Relaxed structures: Pm-3m SrTiO3(110) on I-42d CuGaS2(101)

3 cells of SrTiO3(110) on 2 of CuGaS2(101), with [1-10] along [010]; the film is strained by +0.2% and −3.9% in the plane and +1.4% along its normal. The learned potential PET-MAD placed the film on the substrate, for up to three pairs of terminations. DFT then relaxed up to 6 Å on each side of the interface, with the rest of the substrate held and the rest of the film rigid, and the same atoms of each slab alone.

The interface (20 Cu, 20 Ga, 63 O, 40 S, 21 Sr and 21 Ti atoms), relaxed in r2SCAN+rVV10:
185
Lattice="5.3055 0 0 0 11.7306 0 0 0 57.6" pbc="T T F"
S 3.659 1.563 7.199
S 1.006 7.428 7.199
Cu 5.232 0.267 7.753
Cu 2.58 6.132 7.753
Cu 5.001 2.854 8.406
Cu 2.348 8.719 8.406
S 4.074 4.95 8.705
S 1.421 10.816 8.705
Ga 2.738 0.956 9.156
Ga 0.085 6.821 9.156
S 1.361 2.685 9.862
S 4.013 8.55 9.862
Ga 2.645 4.486 10.451
Ga 5.298 10.351 10.451
S 3.971 0.38 11.036
S 1.318 6.245 11.036
Cu 0.001 2.138 11.613
Cu 2.654 8.004 11.613
S 3.982 3.899 12.213
S 1.329 9.764 12.213
Cu 0 5.665 12.804
Cu 2.653 11.53 12.804
S 1.326 1.565 13.393
S 3.979 7.43 13.393
Ga 2.653 3.332 13.987
Ga 0 9.197 13.987
S 1.324 5.098 14.578
S 3.977 10.964 14.578
Ga 0 0.999 15.17
Ga 2.653 6.865 15.17
S 3.979 2.767 15.764
S 1.326 8.632 15.764
Cu 0 4.532 16.353
Cu 2.653 10.397 16.353
S 1.329 0.433 16.944
S 3.982 6.298 16.944
Cu 2.653 2.199 17.536
Cu 0 8.065 17.536
S 1.326 3.964 18.125
S 3.979 9.83 18.125
Ga 2.653 5.732 18.719
Ga 0 11.597 18.719
S 3.977 1.633 19.31
S 1.324 7.498 19.31
Ga 0 3.399 19.902
Ga 2.653 9.264 19.902
S 3.979 5.166 20.496
S 1.326 11.032 20.496
Cu 2.653 1.066 21.085
Cu 0 6.931 21.085
S 1.329 2.832 21.676
S 3.982 8.698 21.676
Cu 2.653 4.599 22.268
Cu 0 10.464 22.268
S 3.979 0.499 22.857
S 1.326 6.364 22.857
Ga 0 2.266 23.451
Ga 2.653 8.131 23.451
S 3.977 4.032 24.042
S 1.324 9.898 24.042
Ga 0.005 5.793 24.606
Ga 2.662 11.666 24.653
S 1.302 1.68 25.244
S 4.021 7.575 25.207
Cu 2.633 3.441 25.808
Cu 0.036 9.351 25.886
S 1.317 5.234 26.365
S 3.983 11.113 26.439
Cu 2.73 6.916 26.977
Cu 0.036 1.121 27.083
S 1.554 8.79 27.506
S 3.922 2.862 27.597
Ga 5.192 4.695 28.064
Ga 2.712 10.668 28.331
Ga 5.066 8.308 28.688
S 1.312 0.594 28.916
S 3.937 6.432 28.862
Ga 2.496 2.481 29.363
S 1.131 4.176 29.789
S 4.391 10.088 29.778
O 2.848 2.256 31.175
O 2.309 6.333 31.645
O 2.196 10.145 31.639
Sr 1.275 0.44 32.351
O 4.092 8.208 32.528
Ti 3.709 10.164 32.515
O 4.043 0.339 32.556
O 4.06 4.324 32.578
Ti 3.741 6.302 32.611
Ti 3.903 2.392 32.67
Sr 1.321 4.348 32.668
Sr 1.242 8.228 32.693
O 0.202 2.314 33.694
O 0.166 6.248 33.861
O 0.148 10.199 33.861
O 2.788 2.365 34.052
O 2.84 6.284 34.211
O 2.834 10.104 34.174
Sr 3.955 0.328 35.345
O 1.297 4.273 35.343
Ti 1.268 10.198 35.316
O 1.336 0.421 35.353
Ti 1.275 2.345 35.384
Sr 3.939 4.356 35.425
Ti 1.257 6.293 35.365
O 1.29 8.208 35.407
Sr 3.946 8.246 35.429
O 5.19 2.341 36.646
O 5.219 6.236 36.713
O 5.241 10.195 36.713
O 2.553 2.363 36.8
O 2.575 10.183 36.841
O 2.554 6.226 36.854
Sr 1.282 0.395 38.157
O 3.935 0.395 38.157
Ti 3.935 2.35 38.157
Sr 1.282 4.305 38.157
O 3.935 4.305 38.157
Ti 3.935 6.26 38.157
Sr 1.282 8.215 38.157
O 3.935 8.215 38.157
Ti 3.935 10.171 38.157
O 2.609 2.35 39.555
O 5.261 2.35 39.555
O 2.609 6.26 39.555
O 5.261 6.26 39.555
O 2.609 10.171 39.555
O 5.261 10.171 39.555
O 1.282 0.395 40.953
Sr 3.935 0.395 40.953
Ti 1.282 2.35 40.953
O 1.282 4.305 40.953
Sr 3.935 4.305 40.953
Ti 1.282 6.26 40.953
O 1.282 8.215 40.953
Sr 3.935 8.215 40.953
Ti 1.282 10.171 40.953
O 2.609 2.35 42.351
O 5.261 2.35 42.351
O 2.609 6.26 42.351
O 5.261 6.26 42.351
O 2.609 10.171 42.351
O 5.261 10.171 42.351
Sr 1.282 0.395 43.75
O 3.935 0.395 43.75
Ti 3.935 2.35 43.75
Sr 1.282 4.305 43.75
O 3.935 4.305 43.75
Ti 3.935 6.26 43.75
Sr 1.282 8.215 43.75
O 3.935 8.215 43.75
Ti 3.935 10.171 43.75
O 2.609 2.35 45.148
O 5.261 2.35 45.148
O 2.609 6.26 45.148
O 5.261 6.26 45.148
O 2.609 10.171 45.148
O 5.261 10.171 45.148
O 1.289 0.396 46.547
Sr 3.919 0.394 46.496
O 1.289 4.306 46.547
Sr 3.919 4.305 46.496
O 1.289 8.216 46.547
Sr 3.919 8.215 46.496
Ti 1.234 2.349 46.561
Ti 1.234 6.26 46.561
Ti 1.234 10.17 46.561
O 2.786 2.35 47.797
O 2.786 6.26 47.797
O 2.786 10.17 47.797
O 0.114 2.351 48.057
O 0.114 6.262 48.057
O 0.114 10.172 48.057
Sr 1.25 0.397 49.292
Sr 1.25 4.307 49.292
Sr 1.25 8.218 49.292
Ti 3.712 2.353 49.355
Ti 3.712 6.264 49.355
Ti 3.712 10.174 49.355
O 4.086 0.396 49.492
O 4.086 4.306 49.492
O 4.086 8.216 49.492
O 2.305 2.35 50.392
O 2.305 6.261 50.392
O 2.305 10.171 50.392

The strained slab of Pm-3m SrTiO3(110) alone (63 O, 21 Sr and 21 Ti atoms), relaxed in r2SCAN+rVV10:
105
Lattice="5.3055 0 0 0 11.7306 0 0 0 32" pbc="T T F"
O 2.357 2.356 6.58
O 2.357 6.266 6.58
O 2.357 10.176 6.58
O 4.119 0.401 7.494
O 4.12 4.311 7.492
O 4.12 8.221 7.492
Sr 1.296 0.4 7.641
Ti 3.761 2.356 7.619
Sr 1.296 4.311 7.641
Ti 3.761 6.266 7.618
Sr 1.296 8.221 7.641
Ti 3.761 10.176 7.619
O 0.173 2.356 8.864
O 0.172 6.266 8.865
O 0.173 10.176 8.864
O 2.844 2.357 9.188
O 2.843 6.266 9.187
O 2.844 10.175 9.188
O 1.328 0.401 10.396
Ti 1.263 2.355 10.384
O 1.327 4.311 10.397
Ti 1.263 6.265 10.384
O 1.327 8.221 10.397
Ti 1.263 10.176 10.384
Sr 3.952 0.4 10.455
Sr 3.952 4.311 10.455
Sr 3.952 8.22 10.456
O 5.236 2.355 11.735
O 5.237 6.266 11.737
O 5.236 10.176 11.735
O 2.579 2.356 11.865
O 2.58 6.266 11.864
O 2.579 10.176 11.865
Sr 1.288 0.4 13.195
O 3.941 0.4 13.195
Ti 3.941 2.356 13.195
Sr 1.288 4.311 13.195
O 3.941 4.311 13.195
Ti 3.941 6.266 13.195
Sr 1.288 8.221 13.195
O 3.941 8.221 13.195
Ti 3.941 10.176 13.195
O 2.615 2.356 14.593
O 5.267 2.356 14.593
O 2.615 6.266 14.593
O 5.267 6.266 14.593
O 2.615 10.176 14.593
O 5.267 10.176 14.593
O 1.288 0.4 15.992
Sr 3.941 0.4 15.992
Ti 1.288 2.356 15.992
O 1.288 4.311 15.992
Sr 3.941 4.311 15.992
Ti 1.288 6.266 15.992
O 1.288 8.221 15.992
Sr 3.941 8.221 15.992
Ti 1.288 10.176 15.992
O 2.615 2.356 17.39
O 5.267 2.356 17.39
O 2.615 6.266 17.39
O 5.267 6.266 17.39
O 2.615 10.176 17.39
O 5.267 10.176 17.39
Sr 1.288 0.4 18.788
O 3.941 0.4 18.788
Ti 3.941 2.356 18.788
Sr 1.288 4.311 18.788
O 3.941 4.311 18.788
Ti 3.941 6.266 18.788
Sr 1.288 8.221 18.788
O 3.941 8.221 18.788
Ti 3.941 10.176 18.788
O 2.615 2.356 20.186
O 5.267 2.356 20.186
O 2.615 6.266 20.186
O 5.267 6.266 20.186
O 2.615 10.176 20.186
O 5.267 10.176 20.186
Sr 3.925 0.4 21.534
Sr 3.925 4.31 21.534
Sr 3.925 8.22 21.534
O 1.295 0.401 21.585
Ti 1.24 2.355 21.6
O 1.295 4.312 21.585
Ti 1.24 6.265 21.6
O 1.295 8.222 21.585
Ti 1.24 10.175 21.6
O 2.792 2.355 22.835
O 2.792 6.266 22.835
O 2.792 10.176 22.835
O 0.119 2.357 23.095
O 0.119 6.267 23.095
O 0.119 10.177 23.095
Sr 1.256 0.403 24.331
Sr 1.256 4.313 24.331
Sr 1.256 8.223 24.331
Ti 3.718 2.359 24.393
Ti 3.718 6.269 24.393
Ti 3.718 10.179 24.393
O 4.091 0.401 24.53
O 4.091 4.312 24.53
O 4.091 8.222 24.53
O 2.311 2.356 25.43
O 2.311 6.266 25.43
O 2.311 10.176 25.43

The interface (20 Cu, 20 Ga, 63 O, 40 S, 21 Sr and 21 Ti atoms), relaxed in r2SCAN+rVV10:
185
Lattice="5.3055 0 0 0 11.7306 0 0 0 57.6" pbc="T T F"
S 3.98 5.031 7.172
S 1.327 10.896 7.172
S 1.266 2.735 8.159
S 3.919 8.601 8.159
Ga 2.272 0.771 8.297
Ga 4.925 6.636 8.297
Ga 2.645 4.394 8.851
Ga 5.298 10.259 8.851
S 4.054 0.371 9.58
S 1.401 6.236 9.58
Cu 0.099 2.175 10.04
Cu 2.752 8.04 10.04
S 3.967 3.873 10.682
S 1.314 9.738 10.682
Cu 5.272 5.646 11.263
Cu 2.62 11.511 11.263
S 1.327 1.569 11.874
S 3.98 7.435 11.874
Ga 2.653 3.332 12.464
Ga 0 9.197 12.464
S 1.324 5.098 13.055
S 3.977 10.964 13.055
Ga 0 0.999 13.647
Ga 2.653 6.865 13.647
S 3.979 2.767 14.24
S 1.326 8.632 14.24
Cu 0 4.532 14.83
Cu 2.653 10.397 14.83
S 1.329 0.433 15.421
S 3.982 6.298 15.421
Cu 2.653 2.199 16.013
Cu 0 8.065 16.013
S 1.326 3.964 16.602
S 3.979 9.83 16.602
Ga 2.653 5.732 17.196
Ga 0 11.597 17.196
S 3.977 1.633 17.787
S 1.324 7.498 17.787
Ga 0 3.399 18.378
Ga 2.653 9.264 18.378
S 3.979 5.166 18.972
S 1.326 11.032 18.972
Cu 2.653 1.066 19.561
Cu 0 6.931 19.561
S 1.329 2.832 20.153
S 3.982 8.698 20.153
Cu 2.653 4.599 20.744
Cu 0 10.464 20.744
S 3.979 0.499 21.334
S 1.326 6.364 21.334
Ga 0 2.266 21.927
Ga 2.653 8.131 21.927
S 3.977 4.032 22.519
S 1.324 9.898 22.519
Ga 0 5.798 23.11
Ga 2.653 11.664 23.11
S 1.326 1.701 23.704
S 3.979 7.566 23.704
Cu 2.653 3.466 24.293
Cu 0 9.331 24.293
S 1.349 5.244 24.878
S 3.979 11.081 24.887
Cu 5.293 1.116 25.463
Cu 2.68 7.006 25.506
S 3.98 2.908 26.01
S 1.344 8.757 26.093
Ga 5.301 4.652 26.621
Ga 2.689 10.496 26.692
S 1.343 0.552 27.201
S 4.078 6.47 27.237
Ga 2.637 2.362 27.782
Ga 0.16 8.189 27.976
S 1.305 4.142 28.436
S 4.043 9.93 28.492
Cu 5 0.217 28.611
Cu 2.478 6.072 28.672
S 3.768 1.776 29.546
Cu 5.036 3.621 29.852
S 1.231 7.487 29.865
Cu 3.192 8.423 29.857
O 4.248 4.155 31.525
O 4.117 8.036 31.539
O 4.188 0.033 31.675
O 0.571 2.103 32.513
Sr 3.103 2.102 32.47
Sr 3.083 6.045 32.583
Ti 0.281 7.994 32.568
O 0.637 9.918 32.564
Ti 0.287 0.141 32.676
Ti 0.324 4.073 32.71
O 0.549 6.025 32.651
Sr 3.093 9.925 32.739
O 2.027 4.048 33.782
O 2.022 0.193 33.851
O 1.94 7.959 33.878
O 4.61 8.016 34.137
O 4.66 4.026 34.212
O 4.688 0.138 34.26
Ti 3.073 0.163 35.388
O 3.119 2.118 35.431
Ti 3.068 4.052 35.387
O 3.135 6.01 35.361
Sr 0.442 6.058 35.42
Ti 3.068 7.964 35.369
O 3.105 9.931 35.409
Sr 0.45 2.088 35.465
Sr 0.447 9.903 35.463
O 1.713 0.152 36.726
O 1.698 4.08 36.694
O 1.747 7.957 36.745
O 4.395 7.966 36.841
O 4.357 0.157 36.893
O 4.35 4.071 36.873
Ti 0.435 0.153 38.189
O 0.435 2.108 38.189
Sr 3.088 2.108 38.189
Ti 0.435 4.063 38.189
O 0.435 6.019 38.189
Sr 3.088 6.019 38.189
Ti 0.435 7.974 38.189
O 0.435 9.929 38.189
Sr 3.088 9.929 38.189
O 1.761 0.153 39.587
O 4.414 0.153 39.587
O 1.761 4.063 39.587
O 4.414 4.063 39.587
O 1.761 7.974 39.587
O 4.414 7.974 39.587
Ti 3.088 0.153 40.986
Sr 0.435 2.108 40.986
O 3.088 2.108 40.986
Ti 3.088 4.063 40.986
Sr 0.435 6.019 40.986
O 3.088 6.019 40.986
Ti 3.088 7.974 40.986
Sr 0.435 9.929 40.986
O 3.088 9.929 40.986
O 1.761 0.153 42.384
O 4.414 0.153 42.384
O 1.761 4.063 42.384
O 4.414 4.063 42.384
O 1.761 7.974 42.384
O 4.414 7.974 42.384
Ti 0.435 0.153 43.782
O 0.435 2.108 43.782
Sr 3.088 2.108 43.782
Ti 0.435 4.063 43.782
O 0.435 6.019 43.782
Sr 3.088 6.019 43.782
Ti 0.435 7.974 43.782
O 0.435 9.929 43.782
Sr 3.088 9.929 43.782
O 1.761 0.153 45.18
O 4.414 0.153 45.18
O 1.761 4.063 45.18
O 4.414 4.063 45.18
O 1.761 7.974 45.18
O 4.414 7.974 45.18
Sr 0.419 2.108 46.529
Sr 0.419 6.018 46.529
Sr 0.419 9.928 46.529
Ti 3.04 0.152 46.594
O 3.095 2.109 46.579
Ti 3.04 4.063 46.594
O 3.095 6.02 46.579
Ti 3.04 7.973 46.594
O 3.095 9.93 46.579
O 4.591 0.153 47.829
O 4.591 4.063 47.829
O 4.591 7.973 47.829
O 1.919 0.154 48.089
O 1.919 4.065 48.089
O 1.919 7.975 48.089
Sr 3.056 2.111 49.325
Sr 3.056 6.021 49.325
Sr 3.056 9.931 49.325
Ti 0.212 0.157 49.387
Ti 0.212 4.067 49.387
Ti 0.212 7.977 49.387
O 0.585 2.109 49.524
O 0.585 6.019 49.524
O 0.585 9.93 49.524
O 4.111 0.153 50.424
O 4.111 4.064 50.424
O 4.111 7.974 50.424
